Relaxed point defects in Fe2MnSn3 (Cmmm)

Each is one defect in a periodic cell, named by the atoms that it adds and removes. Nearby atoms may have rearranged, and its site needn't be the most stable one. Unless it was free, the lattice is the bulk crystal's, which may come from another functional.

One interstitial H atom (Fe12HMn6Sn18, net moment 45 μB), relaxed in r2SCAN with the lattice free:
37
Lattice="0 0 -9.0296 0 -9.3243 0 -7.996 4.6622 4.5148" pbc="T T T"
Mn -0.015 -4.669 -9.018
Sn -0.042 -6.258 -6.771
Sn -0.042 -3.08 -6.771
Sn -2.705 -1.557 -6.771
Sn -2.705 1.544 -6.771
Fe -1.342 -7 -4.514
Mn -5.34 -4.669 -4.531
Sn -2.676 -4.669 -4.521
Mn -0.015 -4.669 -4.525
Fe -6.674 -2.344 -4.506
Fe -4.006 -2.344 -4.506
Fe -1.342 -2.338 -4.514
Mn -2.668 -0.007 -4.503
Sn -0.008 -0.007 -4.507
Fe -6.674 2.331 -4.506
Fe -4.006 2.331 -4.506
Sn -5.34 -0.007 -4.183
Sn -2.641 -7.742 -2.257
Sn -5.34 -3.119 -2.257
Sn -2.641 -1.596 -2.257
H -5.34 -0.007 -2.257
Sn -5.34 3.106 -2.257
Sn -5.34 -0.007 -0.33
Fe -1.342 -7 0.001
Mn -5.34 -4.669 0.017
Sn -2.676 -4.669 0.007
Fe -6.674 -2.344 -0.007
Fe -4.006 -2.344 -0.007
Fe -1.342 -2.338 0.001
Mn -2.668 -0.007 -0.01
Sn -0.008 -0.007 -0.006
Fe -6.674 2.331 -0.007
Fe -4.006 2.331 -0.007
Sn -5.34 -3.073 2.258
Sn -7.974 -1.557 2.258
Sn -7.974 1.544 2.258
Sn -5.34 3.06 2.258
